Relaxed structures: Tl(0001) on K-ended KMgF3(001) (cubic perovskite structure)

The metal film is strained to fit the substrate, and the learned potential PET-MAD placed it. DFT then relaxed the substrate's upper half and the film's two nearest planes, with the rest of the film rigid.

The interface (72 F, 24 K, 24 Mg and 48 Tl atoms), relaxed in r2SCAN+rVV10:
168
Lattice="3.9621 7.9243 0 -11.8864 7.9243 0 0 0 32.6071" pbc="T T F"
F 0 1.981 5.5
F -5.943 3.962 5.5
F -1.981 3.962 5.5
F 1.981 3.962 5.5
F -7.924 5.943 5.5
F -3.962 5.943 5.5
F 0 5.943 5.5
F -9.905 7.924 5.5
F -5.943 7.924 5.5
F -1.981 7.924 5.5
F 1.981 7.924 5.5
F -7.924 9.905 5.5
F -3.962 9.905 5.5
F 0 9.905 5.5
F -5.943 11.886 5.5
F -7.924 13.867 5.5
Mg -1.981 1.981 5.614
Mg -5.943 5.943 5.614
Mg -1.981 5.943 5.614
Mg 1.981 5.943 5.614
Mg -9.905 9.905 5.614
Mg -5.943 9.905 5.614
Mg -1.981 9.905 5.614
Mg -5.943 13.867 5.614
K 0 0 7.5
F -1.981 1.981 7.549
K -3.962 3.962 7.5
K 0 3.962 7.5
F -5.943 5.943 7.549
F -1.981 5.943 7.549
F 1.981 5.943 7.549
K -7.924 7.924 7.5
K -3.962 7.924 7.5
K 0 7.924 7.5
F -9.905 9.905 7.549
F -5.943 9.905 7.549
F -1.981 9.905 7.549
K -7.924 11.886 7.5
K -3.962 11.886 7.5
F -5.943 13.867 7.549
Mg -1.981 1.981 9.528
F 0 1.981 9.528
F -5.943 3.962 9.528
F -1.981 3.962 9.528
F 1.981 3.962 9.528
F -7.924 5.943 9.528
Mg -5.943 5.943 9.528
F -3.962 5.943 9.528
Mg -1.981 5.943 9.528
F 0 5.943 9.528
Mg 1.981 5.943 9.528
F -9.905 7.924 9.528
F -5.943 7.924 9.528
F -1.981 7.924 9.528
F 1.981 7.924 9.528
Mg -9.905 9.905 9.528
F -7.924 9.905 9.528
Mg -5.943 9.905 9.528
F -3.962 9.905 9.528
Mg -1.981 9.905 9.528
F 0 9.905 9.528
F -5.943 11.886 9.528
F -7.924 13.867 9.528
Mg -5.943 13.867 9.528
K 0 0 11.511
F -1.979 1.983 11.518
K -3.962 3.965 11.512
K 0 3.963 11.512
F -5.945 5.943 11.52
F -1.979 5.945 11.519
F 1.981 5.941 11.519
K -7.925 7.924 11.514
K -3.961 7.926 11.514
K -0.001 7.926 11.511
F -9.906 9.904 11.521
F -5.943 9.909 11.521
F -1.982 9.906 11.52
K -7.924 11.886 11.513
K -3.962 11.887 11.515
F -5.943 13.869 11.522
Mg -1.98 1.985 13.521
F -0.001 1.982 13.499
F -5.942 3.963 13.498
F -1.978 3.967 13.5
F 1.978 3.959 13.505
F -7.928 5.945 13.509
Mg -5.942 5.944 13.526
F -3.958 5.945 13.497
Mg -1.978 5.948 13.526
F 0.001 5.945 13.497
Mg 1.979 5.941 13.523
F -9.909 7.924 13.506
F -5.944 7.926 13.493
F -1.977 7.928 13.501
F 1.981 7.925 13.496
Mg -9.909 9.903 13.529
F -7.929 9.906 13.503
Mg -5.944 9.908 13.527
F -3.959 9.907 13.506
Mg -1.977 9.908 13.528
F 0.003 9.909 13.493
F -5.945 11.89 13.502
F -7.927 13.867 13.497
Mg -5.947 13.868 13.531
K -3.95 3.968 15.421
K -0.007 3.968 15.427
K -7.916 7.931 15.418
K -3.963 7.918 15.417
K 0.015 7.932 15.416
K 3.94 7.925 15.412
K -7.934 11.886 15.419
K -3.959 11.884 15.422
F -1.98 1.984 15.496
F -5.932 5.945 15.497
F 1.978 5.94 15.5
F -1.969 5.955 15.508
F -9.921 9.898 15.518
F -5.952 9.908 15.498
F -1.956 9.909 15.51
F -5.969 13.872 15.518
Tl -10.439 9.422 18.635
Tl -6.767 13.986 18.618
Tl -1.337 6.607 18.711
Tl -1.029 9.945 18.663
Tl -1.654 3.339 18.836
Tl 1.742 4.784 18.778
Tl -4.641 5.366 18.832
Tl 2.042 8.021 18.793
Tl -7.149 10.655 18.84
Tl -7.511 7.349 18.931
Tl -4.262 8.683 18.914
Tl -3.905 11.978 18.987
Tl -0.461 1.462 21.507
Tl -3.486 3.424 21.53
Tl -0.149 4.763 21.525
Tl -3.109 6.734 21.516
Tl -9.444 7.439 21.517
Tl 0.167 8.052 21.491
Tl -2.756 10.048 21.544
Tl -9.091 10.723 21.514
Tl -8.707 14.023 21.483
Tl -6.427 5.453 21.592
Tl -6.1 8.765 21.58
Tl -5.805 12.075 21.565
Tl -1.579 3.386 24.127
Tl 1.723 4.707 24.127
Tl -4.55 5.367 24.127
Tl -1.248 6.688 24.127
Tl -7.522 7.348 24.127
Tl 2.053 8.009 24.127
Tl -4.22 8.669 24.127
Tl -10.493 9.33 24.127
Tl -0.918 9.99 24.127
Tl -7.192 10.65 24.127
Tl -3.89 11.971 24.127
Tl -6.861 13.952 24.127
Tl -0.698 1.625 26.885
Tl -3.67 3.606 26.885
Tl -0.368 4.927 26.885
Tl -6.641 5.588 26.885
Tl 2.934 6.248 26.885
Tl -3.34 6.908 26.885
Tl -9.613 7.569 26.885
Tl -0.038 8.229 26.885
Tl -6.311 8.889 26.885
Tl -3.009 10.21 26.885
Tl -9.283 10.87 26.885
Tl -5.981 12.191 26.885

The strained film alone (48 Tl atoms), relaxed in r2SCAN+rVV10:
48
Lattice="3.9621 7.9243 0 -11.8864 7.9243 0 0 0 32.6071" pbc="T T F"
Tl -6.857 13.976 18.737
Tl -1.613 3.372 18.817
Tl 1.707 4.736 18.796
Tl -4.582 5.356 18.822
Tl -1.275 6.666 18.773
Tl -7.529 7.36 18.83
Tl 2.041 8.013 18.781
Tl -4.243 8.673 18.832
Tl -10.497 9.358 18.751
Tl -0.939 9.97 18.76
Tl -7.201 10.669 18.817
Tl -3.912 11.981 18.841
Tl -0.478 1.503 21.513
Tl -3.468 3.486 21.529
Tl -0.156 4.813 21.527
Tl -6.441 5.482 21.54
Tl -3.12 6.795 21.517
Tl -9.413 7.465 21.51
Tl 0.178 8.111 21.507
Tl -6.098 8.783 21.532
Tl -2.785 10.103 21.52
Tl -9.079 10.76 21.517
Tl -5.774 12.091 21.526
Tl -8.722 14.059 21.498
Tl -1.579 3.386 24.127
Tl 1.723 4.707 24.127
Tl -4.55 5.367 24.127
Tl -1.248 6.688 24.127
Tl -7.522 7.348 24.127
Tl 2.053 8.009 24.127
Tl -4.22 8.669 24.127
Tl -10.493 9.33 24.127
Tl -0.918 9.99 24.127
Tl -7.192 10.65 24.127
Tl -3.89 11.971 24.127
Tl -6.861 13.952 24.127
Tl -0.698 1.625 26.885
Tl -3.67 3.606 26.885
Tl -0.368 4.927 26.885
Tl -6.641 5.588 26.885
Tl 2.934 6.248 26.885
Tl -3.34 6.908 26.885
Tl -9.613 7.569 26.885
Tl -0.038 8.229 26.885
Tl -6.311 8.889 26.885
Tl -3.009 10.21 26.885
Tl -9.283 10.87 26.885
Tl -5.981 12.191 26.885

The substrate's slab alone (72 F, 24 K and 24 Mg atoms), relaxed in r2SCAN+rVV10:
120
Lattice="3.9621 7.9243 0 -11.8864 7.9243 0 0 0 32.6071" pbc="T T F"
F 0 1.981 5.5
F -5.943 3.962 5.5
F -1.981 3.962 5.5
F 1.981 3.962 5.5
F -7.924 5.943 5.5
F -3.962 5.943 5.5
F 0 5.943 5.5
F -9.905 7.924 5.5
F -5.943 7.924 5.5
F -1.981 7.924 5.5
F 1.981 7.924 5.5
F -7.924 9.905 5.5
F -3.962 9.905 5.5
F 0 9.905 5.5
F -5.943 11.886 5.5
F -7.924 13.867 5.5
Mg -1.981 1.981 5.614
Mg -5.943 5.943 5.614
Mg -1.981 5.943 5.614
Mg 1.981 5.943 5.614
Mg -9.905 9.905 5.614
Mg -5.943 9.905 5.614
Mg -1.981 9.905 5.614
Mg -5.943 13.867 5.614
K 0 0 7.501
F -1.981 1.981 7.549
K -3.962 3.962 7.501
K 0 3.962 7.501
F -5.943 5.943 7.549
F -1.981 5.943 7.549
F 1.981 5.943 7.549
K -7.924 7.924 7.501
K -3.962 7.924 7.501
K 0 7.924 7.501
F -9.905 9.905 7.549
F -5.943 9.905 7.549
F -1.981 9.905 7.549
K -7.924 11.886 7.501
K -3.962 11.886 7.501
F -5.943 13.867 7.549
Mg -1.981 1.981 9.528
F 0 1.981 9.528
F -5.943 3.962 9.528
F -1.981 3.962 9.528
F 1.981 3.962 9.528
F -7.924 5.943 9.528
Mg -5.943 5.943 9.528
F -3.962 5.943 9.528
Mg -1.981 5.943 9.528
F 0 5.943 9.528
Mg 1.981 5.943 9.528
F -9.905 7.924 9.528
F -5.943 7.924 9.528
F -1.981 7.924 9.528
F 1.981 7.924 9.528
Mg -9.905 9.905 9.528
F -7.924 9.905 9.528
Mg -5.943 9.905 9.528
F -3.962 9.905 9.528
Mg -1.981 9.905 9.528
F 0 9.905 9.528
F -5.943 11.886 9.528
F -7.924 13.867 9.528
Mg -5.943 13.867 9.528
K 0 0 11.509
F -1.981 1.981 11.509
K -3.962 3.962 11.509
K 0 3.962 11.509
F -5.943 5.943 11.509
F -1.981 5.943 11.509
F 1.981 5.943 11.509
K -7.924 7.924 11.509
K -3.962 7.924 11.509
K 0 7.924 11.509
F -9.905 9.905 11.509
F -5.943 9.905 11.509
F -1.981 9.905 11.509
K -7.924 11.886 11.509
K -3.962 11.886 11.509
F -5.943 13.867 11.509
Mg -1.981 1.981 13.509
F 0 1.981 13.48
F -5.943 3.962 13.48
F -1.981 3.962 13.48
F 1.981 3.962 13.48
F -7.924 5.943 13.48
Mg -5.943 5.943 13.509
F -3.962 5.943 13.48
Mg -1.981 5.943 13.509
F 0 5.943 13.48
Mg 1.981 5.943 13.509
F -9.905 7.924 13.48
F -5.943 7.924 13.48
F -1.981 7.924 13.48
F 1.981 7.924 13.48
Mg -9.905 9.905 13.509
F -7.924 9.905 13.48
Mg -5.943 9.905 13.509
F -3.962 9.905 13.48
Mg -1.981 9.905 13.509
F 0 9.905 13.48
F -5.943 11.886 13.48
F -7.924 13.867 13.48
Mg -5.943 13.867 13.509
K 0 0 15.407
K -3.962 3.962 15.407
K 0.001 3.962 15.407
K -7.924 7.924 15.407
K -3.962 7.924 15.407
K 0.001 7.924 15.407
K -7.924 11.886 15.407
K -3.962 11.886 15.407
F -1.981 1.981 15.475
F -5.943 5.943 15.475
F -1.981 5.943 15.475
F 1.981 5.943 15.475
F -9.905 9.905 15.475
F -5.943 9.905 15.475
F -1.981 9.905 15.475
F -5.943 13.867 15.475

The strained film alone (48 Tl atoms), relaxed in r2SCAN+rVV10:
48
Lattice="3.9621 7.9243 0 -11.8864 7.9243 0 0 0 32.6071" pbc="T T F"
Tl -1.558 3.389 17.896
Tl 1.744 4.71 17.896
Tl -4.53 5.371 17.896
Tl -1.228 6.691 17.896
Tl -7.501 7.352 17.896
Tl 2.074 8.012 17.896
Tl -4.199 8.672 17.896
Tl -10.473 9.333 17.896
Tl -0.898 9.993 17.896
Tl -7.171 10.653 17.896
Tl -3.869 11.974 17.896
Tl -6.841 13.955 17.896
Tl -0.45 1.471 20.616
Tl -3.421 3.452 20.616
Tl -0.12 4.773 20.616
Tl -6.393 5.433 20.616
Tl -3.091 6.754 20.616
Tl -9.364 7.414 20.616
Tl 0.211 8.075 20.616
Tl -6.063 8.735 20.616
Tl -2.761 10.056 20.616
Tl -9.034 10.716 20.616
Tl -5.733 12.037 20.616
Tl -8.704 14.018 20.616
Tl -1.544 3.348 23.221
Tl 1.758 4.669 23.221
Tl -4.516 5.329 23.221
Tl -1.214 6.65 23.221
Tl -7.487 7.31 23.221
Tl 2.088 7.97 23.221
Tl -4.186 8.631 23.221
Tl -10.459 9.291 23.221
Tl -0.884 9.951 23.221
Tl -7.157 10.612 23.221
Tl -3.855 11.933 23.221
Tl -6.827 13.914 23.221
Tl -0.664 1.587 25.979
Tl -3.635 3.568 25.979
Tl -0.334 4.889 25.979
Tl -6.607 5.549 25.979
Tl 2.968 6.209 25.979
Tl -3.305 6.87 25.979
Tl -9.579 7.53 25.979
Tl -0.003 8.19 25.979
Tl -6.277 8.851 25.979
Tl -2.975 10.172 25.979
Tl -9.248 10.832 25.979
Tl -5.947 12.153 25.979
